Relaxed point defects in CdInPS (R3m)

Each is one defect in a periodic cell, named by the atoms that it adds and removes. Nearby atoms may have rearranged, and its site needn't be the most stable one. Unless it was free, the lattice is the bulk crystal's, which may come from another functional.

One interstitial H atom (Cd12HIn12P12S12, charge +1), loosely relaxed in r2SCAN:
49
Lattice="-8.3273 2.4039 -6.8213 -2.0818 -8.4136 -6.8213 -10.4091 1.2019 6.8213" pbc="T T T"
P -10.405 -5.967 -11.079
In -10.414 -3.564 -10.299
S -4.159 -7.169 -7.754
S -14.555 -3.562 -7.761
S -10.405 -3.551 -7.761
S -6.245 -3.566 -7.752
S -8.331 0.046 -7.712
Cd -2.091 -8.361 -6.796
Cd -16.629 -4.762 -6.817
Cd -4.175 -4.774 -6.812
Cd -12.47 -4.731 -6.801
Cd -8.342 -4.741 -6.823
Cd -14.536 -1.171 -6.808
Cd -10.419 -1.163 -6.795
P -12.497 -4.76 -4.265
P -8.313 -4.786 -4.287
P -4.158 -4.763 -4.276
P -16.624 -4.748 -4.283
P -18.733 -1.161 -4.25
P -14.576 -1.168 -4.272
P -10.41 -1.159 -4.257
P -6.244 -1.156 -4.271
P -12.503 2.469 -4.295
In -14.569 -5.965 -3.46
In -6.224 -5.958 -3.468
In -16.654 -2.359 -3.46
In -12.491 -2.358 -3.475
In -8.321 -2.386 -3.533
In -4.171 -2.366 -3.485
In -10.431 1.262 -3.529
In -6.208 1.263 -3.542
In -10.409 -5.844 -3.387
In -14.488 1.194 -3.431
S -8.323 -2.431 -0.961
S -10.464 1.278 -0.958
S -6.192 1.27 -0.973
S -10.399 -5.946 -0.878
S -12.501 -2.367 -0.939
S -4.155 -2.369 -0.947
S -14.561 1.243 -0.911
Cd -8.33 0.035 -0.728
Cd -10.451 -3.546 0.045
Cd -16.652 0.028 0.01
Cd -12.511 0.001 0.028
Cd -4.14 0.011 -0.008
H -8.354 0.099 1.475
P -12.501 0.052 2.559
P -8.332 0.066 2.908
In -10.504 -1.202 3.418

One interstitial H atom (Cd12HIn12P12S12, charge -1), relaxed in r2SCAN:
49
Lattice="-8.3273 2.4039 -6.8213 -2.0818 -8.4136 -6.8213 -10.4091 1.2019 6.8213" pbc="T T T"
P -10.434 -6.014 -11.083
In -10.429 -3.598 -10.322
S -4.249 -7.175 -7.82
S -10.403 -3.585 -7.781
S -6.254 -3.63 -7.838
S -8.354 0.024 -7.761
S -14.423 -3.544 -7.716
Cd -16.68 -4.781 -7.144
Cd -8.333 -4.807 -6.875
Cd -4.184 -4.794 -6.819
Cd -6.307 -1.258 -6.834
Cd -10.436 -1.192 -6.822
Cd -12.426 -4.81 -6.707
P -16.618 -4.796 -4.477
P -4.191 -4.816 -4.28
P -8.285 -4.741 -4.349
P -18.747 -1.191 -4.255
P -14.552 -1.182 -4.266
P -10.44 -1.197 -4.279
P -6.254 -1.182 -4.295
P -12.498 2.42 -4.301
P -12.319 -4.916 -4.181
In -14.541 -5.958 -3.56
In -16.638 -2.425 -3.573
In -6.192 1.247 -3.576
In -12.5 -2.481 -3.516
In -8.341 -2.374 -3.509
In -4.179 -2.405 -3.511
In -10.441 1.205 -3.484
In -6.3 -6.016 -3.424
In -14.585 1.251 -3.44
In -10.101 -6.172 -3.278
H -8.5 -7.069 -2.405
S -12.523 -2.382 -0.963
S -8.338 -2.415 -0.965
S -4.166 -2.367 -0.968
S -6.277 1.212 -1.015
S -14.612 1.084 -0.916
S -10.44 1.224 -0.946
S -10.606 -5.92 -0.794
Cd -8.362 -0.001 -0.052
Cd -6.234 -3.566 0.026
Cd -10.462 -3.529 0.035
Cd -12.501 -0.012 0.013
Cd -4.214 0.029 -0.019
Cd -0.154 0.021 0.026
P -8.358 -0.051 2.484
P -12.509 0.015 2.548
In -10.436 -1.192 3.338

One interstitial H atom (Cd12HIn12P12S12, atomic moments summing to 0.6 μB), loosely relaxed in r2SCAN:
49
Lattice="-8.3273 2.4039 -6.8213 -2.0818 -8.4136 -6.8213 -10.4091 1.2019 6.8213" pbc="T T T"
P -10.425 -6.005 -11.105
In -10.416 -3.599 -10.318
S -4.207 -7.195 -7.804
S -14.516 -3.571 -7.759
S -10.399 -3.597 -7.776
S -6.258 -3.626 -7.802
S -8.332 0.011 -7.765
Cd -16.678 -4.794 -6.977
Cd -12.463 -4.81 -6.811
Cd -8.333 -4.817 -6.833
Cd -4.18 -4.805 -6.832
Cd -10.418 -1.199 -6.826
Cd -6.278 -1.237 -6.831
P -16.658 -4.801 -4.389
P -12.487 -4.81 -4.28
P -8.329 -4.793 -4.286
P -4.168 -4.805 -4.294
P -18.744 -1.188 -4.276
P -14.577 -1.199 -4.285
P -10.417 -1.196 -4.284
P -6.252 -1.203 -4.291
P -12.495 2.408 -4.285
In -14.591 -5.995 -3.531
In -10.399 -6.01 -3.462
In -6.25 -6.005 -3.482
In -16.66 -2.417 -3.529
In -12.497 -2.405 -3.499
In -8.334 -2.39 -3.486
In -4.169 -2.405 -3.499
In -14.579 1.207 -3.48
In -10.416 1.204 -3.484
In -6.234 1.216 -3.541
H -8.441 -7.119 -2.307
S -12.507 -2.395 -0.957
S -4.159 -2.389 -0.957
S -6.245 1.212 -0.989
S -10.504 -5.952 -0.918
S -8.328 -2.392 -0.946
S -14.583 1.145 -0.939
S -10.414 1.207 -0.945
Cd -10.427 -3.552 0.014
Cd -6.24 -3.577 0.003
Cd -12.486 -0.01 0.007
Cd -8.321 0.018 -0.018
Cd -4.186 0.009 -0.009
Cd -0.079 0.006 0.002
P -12.495 0.001 2.541
P -8.336 0.004 2.532
In -10.416 -1.193 3.34
